MgAl4As4Se (R3m)

This crystal was built from ZnAl4As4Se (R3m; itself a constructed crystal) by replacing Zn by Mg.

HSE06: hybrid DFT (our DFT code), gave the structure
G0W0@r2SCAN: many-body GW (VASP), at the HSE06 geometry
r2SCAN: meta-GGA DFT (our DFT code), relaxed for itself

Computing times, on virtual CPUs of a shared AMD EPYC server
Method | k-points | One run
HSE06 (our DFT code) | 5×5×5 | 2.2 min on 4 CPUs
r2SCAN (our DFT code) | 10×10×10 | 5.6 min on 1 CPU
TASK (VASP) | 10×10×10 | not given
G0W0@r2SCAN (VASP) | 3×3×3 | not given
evGW0@r2SCAN (VASP) | 3×3×3 | not given
One run is the wall time to compute the 10-atom cell from scratch, at fixed geometry with those k-points, plus any analysis of its bands, orbitals and charges, which differs between methods. Semilocal runs correct the energies, forces and stresses of HSE06 (our DFT code) for a coarse k-mesh, and a single run's time leaves them out.

The G0W0@r2SCAN k-mesh misses a band edge, which was reached by a step of 0.51 eV along the r2SCAN bands.

{"space_group": "R3m (No. 160, hexagonal axes)", "abc_angstrom": [4.038, 4.038, 50.032], "angles": [90, 90, 120], "sites": [["Al", "3a", 0, 0, 0.1979], ["Al", "3a", 0, 0, 0.4004], ["Al", "3a", 0, 0, 0.5966], ["Al", "3a", 0, 0, 0.7992], ["Mg", "3a", 0, 0, 0.9998], ["As", "3a", 0, 0, 0.0511], ["As", "3a", 0, 0, 0.2475], ["As", "3a", 0, 0, 0.45], ["As", "3a", 0, 0, 0.8488], ["Se", "3a", 0, 0, 0.6449]]}

Mg has 1 As at 2.57 and 3 Se at 2.57 Å.

Property | HSE06 | G0W0@r2SCAN | r2SCAN
Band gap (eV) | 2.03 | 2.24 | 1.73
Formation energy (eV/atom) | −0.757 | n/a | −0.773
Volume per atom (Å³) | 23.55 | n/a | 23.49
Harmonic-mean electron mass (m_e) | n/a | n/a | 0.345
Harmonic-mean hole mass (m_e) | n/a | n/a | 0.36

In HSE06 the gap is indirect. The self-consistent evGW0@r2SCAN in the program VASP gives a band gap of 2.25 eV.

At 0 K, the machine-learned potential PET-OMat-S finds no imaginary vibration in a supercell of 40 atoms.